Relaxed structures: Pnma GeSe(100) on Fm-3m PbSe(110)

5 cells of GeSe(100) on 3 of PbSe(110), with [001] along [1-10]; the film is strained by −2.6% and −4.9% in the plane and +1.5% along its normal. The learned potential PET-MAD placed the film on the substrate, for up to three pairs of terminations. DFT then relaxed up to 6 Å on each side of the interface, with the rest of the substrate held and the rest of the film rigid, and the same atoms of each slab alone.

The interface (50 Ge, 33 Pb and 83 Se atoms), relaxed in r2SCAN+rVV10:
166
Lattice="4.3452 0 0 0 18.4351 0 0 0 64" pbc="T T F"
Pb 0.002 0.197 7.229
Se 4.342 2.986 7.192
Pb 0.002 6.342 7.229
Se 4.342 9.132 7.192
Pb 0.002 12.487 7.229
Se 4.342 15.276 7.192
Pb 2.17 3.083 9.135
Pb 2.17 9.228 9.135
Pb 2.17 15.373 9.135
Se 2.174 6.138 9.16
Se 2.174 12.283 9.16
Se 2.174 18.428 9.16
Pb 0.001 0.026 11.543
Se 0.002 3.039 11.544
Pb 0.001 6.171 11.543
Se 0.002 9.184 11.544
Pb 0.001 12.316 11.543
Se 0.002 15.33 11.544
Se 2.173 0 13.625
Pb 2.173 3.072 13.625
Se 2.173 6.145 13.625
Pb 2.173 9.217 13.625
Se 2.173 12.29 13.625
Pb 2.173 15.363 13.625
Pb 0 0 15.798
Se 0 3.072 15.798
Pb 0 6.145 15.798
Se 0 9.217 15.798
Pb 0 12.29 15.798
Se 0 15.363 15.798
Se 2.173 0 17.971
Pb 2.173 3.072 17.971
Se 2.173 6.145 17.971
Pb 2.173 9.217 17.971
Se 2.173 12.29 17.971
Pb 2.173 15.363 17.971
Pb 0 0 20.143
Se 0 3.072 20.143
Pb 0 6.145 20.143
Se 0 9.217 20.143
Pb 0 12.29 20.143
Se 0 15.363 20.143
Se 2.173 0 22.316
Pb 2.173 3.072 22.316
Se 2.173 6.145 22.316
Pb 2.173 9.217 22.316
Se 2.173 12.29 22.316
Pb 2.173 15.363 22.316
Se 0.013 3.116 24.428
Pb 4.337 6.095 24.414
Se 0 9.256 24.401
Pb 4.337 12.234 24.42
Se 0.012 15.399 24.427
Pb 4.341 18.381 24.422
Se 2.122 0.006 26.751
Pb 2.165 3.056 26.785
Se 2.128 6.149 26.779
Pb 2.147 9.198 26.756
Se 2.123 12.296 26.782
Pb 2.165 15.334 26.783
Pb 4.269 6.06 28.747
Se 4.338 9.255 28.706
Pb 4.277 18.317 28.724
Se 0.031 3.131 28.764
Pb 4.267 12.128 28.757
Se 0.027 15.417 28.759
Ge 0.326 3.664 31.665
Se 2.106 5.548 31.696
Ge 0.383 7.449 31.724
Se 2.115 12.96 31.732
Ge 0.329 14.832 31.665
Ge 0.43 0.036 31.827
Se 2.131 1.875 31.837
Ge 0.395 11.079 31.767
Se 2.13 16.628 31.846
Se 2.131 9.261 31.878
Se 4.285 7.394 34.222
Se 4.285 11.106 34.248
Se 4.274 0.036 34.282
Se 4.293 3.728 34.295
Ge 2.557 5.532 34.299
Ge 2.559 12.973 34.324
Se 4.295 14.781 34.292
Ge 2.552 1.915 34.404
Ge 2.553 9.243 34.411
Ge 2.555 16.59 34.411
Ge 1.608 0.078 37.25
Ge 1.608 3.765 37.25
Ge 1.608 7.452 37.25
Ge 1.608 11.139 37.25
Ge 1.608 14.826 37.25
Se 4.243 1.915 37.506
Se 4.243 5.602 37.506
Se 4.243 9.289 37.506
Se 4.243 12.976 37.506
Se 4.243 16.663 37.506
Se 2.069 0.068 39.788
Se 2.069 3.755 39.788
Se 2.069 7.442 39.788
Se 2.069 11.129 39.788
Se 2.069 14.816 39.788
Ge 3.777 1.916 40.046
Ge 3.777 5.603 40.046
Ge 3.777 9.29 40.046
Ge 3.777 12.977 40.046
Ge 3.777 16.665 40.046
Ge 0.361 0.05 42.782
Ge 0.361 3.737 42.782
Ge 0.361 7.424 42.782
Ge 0.361 11.111 42.782
Ge 0.361 14.798 42.782
Se 2.069 1.899 43.039
Se 2.069 5.586 43.039
Se 2.069 9.273 43.039
Se 2.069 12.96 43.039
Se 2.069 16.647 43.039
Se 4.242 0.057 45.319
Se 4.242 3.744 45.319
Se 4.242 7.431 45.319
Se 4.242 11.118 45.319
Se 4.242 14.805 45.319
Ge 2.534 1.894 45.575
Ge 2.534 5.581 45.575
Ge 2.534 9.268 45.575
Ge 2.534 12.955 45.575
Ge 2.534 16.642 45.575
Ge 1.608 0.078 48.313
Ge 1.608 3.765 48.313
Ge 1.608 7.452 48.313
Ge 1.608 11.139 48.313
Ge 1.608 14.826 48.313
Se 4.243 1.915 48.569
Se 4.243 5.602 48.569
Se 4.243 9.289 48.569
Se 4.243 12.976 48.569
Se 4.243 16.663 48.569
Se 2.069 0.068 50.852
Se 2.069 3.755 50.852
Se 2.069 7.442 50.852
Se 2.069 11.129 50.852
Se 2.069 14.816 50.852
Ge 3.777 1.916 51.11
Ge 3.777 5.603 51.11
Ge 3.777 9.29 51.11
Ge 3.777 12.977 51.11
Ge 3.777 16.665 51.11
Ge 0.388 0.058 53.997
Ge 0.388 3.745 53.997
Ge 0.388 7.432 53.997
Ge 0.388 11.119 53.997
Ge 0.388 14.806 53.997
Se 2.115 1.902 54.175
Se 2.115 5.589 54.175
Se 2.115 9.276 54.175
Se 2.115 12.963 54.175
Se 2.115 16.65 54.175
Se 4.279 0.057 56.508
Se 4.279 3.744 56.508
Se 4.279 7.431 56.508
Se 4.279 11.118 56.508
Se 4.279 14.805 56.508
Ge 2.55 1.9 56.686
Ge 2.55 5.587 56.686
Ge 2.55 9.274 56.686
Ge 2.55 12.961 56.686
Ge 2.55 16.648 56.686

The strained slab of Pnma GeSe(100) alone (50 Ge and 50 Se atoms), relaxed in r2SCAN+rVV10:
100
Lattice="4.3452 0 0 0 18.4351 0 0 0 38.4" pbc="T T F"
Ge 0.274 0.185 6.736
Ge 0.273 3.873 6.735
Ge 0.273 7.559 6.735
Ge 0.272 11.246 6.734
Ge 0.274 14.933 6.736
Se 2 2.029 6.896
Se 2 5.716 6.896
Se 1.999 9.403 6.896
Se 2 13.089 6.896
Se 2 16.776 6.896
Se 4.177 0.182 9.234
Se 4.178 3.871 9.234
Se 4.177 7.557 9.234
Se 4.179 11.244 9.234
Se 4.178 14.932 9.234
Ge 2.451 2.028 9.414
Ge 2.45 5.715 9.414
Ge 2.451 9.403 9.413
Ge 2.451 13.089 9.414
Ge 2.45 16.776 9.414
Ge 1.508 0.104 12.283
Ge 1.508 3.791 12.283
Ge 1.508 7.478 12.283
Ge 1.508 11.165 12.283
Ge 1.508 14.852 12.283
Se 4.143 1.941 12.539
Se 4.143 5.628 12.539
Se 4.143 9.315 12.539
Se 4.143 13.002 12.539
Se 4.143 16.689 12.539
Se 1.969 0.094 14.822
Se 1.969 3.781 14.822
Se 1.969 7.468 14.822
Se 1.969 11.155 14.822
Se 1.969 14.842 14.822
Ge 3.677 1.942 15.079
Ge 3.677 5.629 15.079
Ge 3.677 9.316 15.079
Ge 3.677 13.003 15.079
Ge 3.677 16.69 15.079
Ge 0.261 0.075 17.815
Ge 0.261 3.763 17.815
Ge 0.261 7.45 17.815
Ge 0.261 11.137 17.815
Ge 0.261 14.824 17.815
Se 1.969 1.925 18.072
Se 1.969 5.612 18.072
Se 1.969 9.299 18.072
Se 1.969 12.986 18.072
Se 1.969 16.673 18.072
Se 4.143 0.083 20.352
Se 4.143 3.77 20.352
Se 4.143 7.457 20.352
Se 4.143 11.144 20.352
Se 4.143 14.831 20.352
Ge 2.434 1.92 20.608
Ge 2.434 5.607 20.608
Ge 2.434 9.294 20.608
Ge 2.434 12.981 20.608
Ge 2.434 16.668 20.608
Ge 1.508 0.104 23.347
Ge 1.508 3.791 23.347
Ge 1.508 7.478 23.347
Ge 1.508 11.165 23.347
Ge 1.508 14.852 23.347
Se 4.143 1.941 23.603
Se 4.143 5.628 23.603
Se 4.143 9.315 23.603
Se 4.143 13.002 23.603
Se 4.143 16.689 23.603
Se 1.969 0.094 25.885
Se 1.969 3.781 25.885
Se 1.969 7.468 25.885
Se 1.969 11.155 25.885
Se 1.969 14.842 25.885
Ge 3.677 1.942 26.143
Ge 3.677 5.629 26.143
Ge 3.677 9.316 26.143
Ge 3.677 13.003 26.143
Ge 3.677 16.69 26.143
Ge 0.288 0.084 29.03
Ge 0.288 3.771 29.03
Ge 0.288 7.458 29.03
Ge 0.288 11.145 29.03
Ge 0.288 14.832 29.03
Se 2.015 1.928 29.209
Se 2.015 5.615 29.209
Se 2.015 9.302 29.209
Se 2.015 12.989 29.209
Se 2.015 16.676 29.209
Se 4.179 0.083 31.541
Se 4.179 3.77 31.541
Se 4.179 7.457 31.541
Se 4.179 11.144 31.541
Se 4.179 14.831 31.541
Ge 2.45 1.926 31.719
Ge 2.45 5.613 31.719
Ge 2.45 9.3 31.719
Ge 2.45 12.987 31.719
Ge 2.45 16.674 31.719
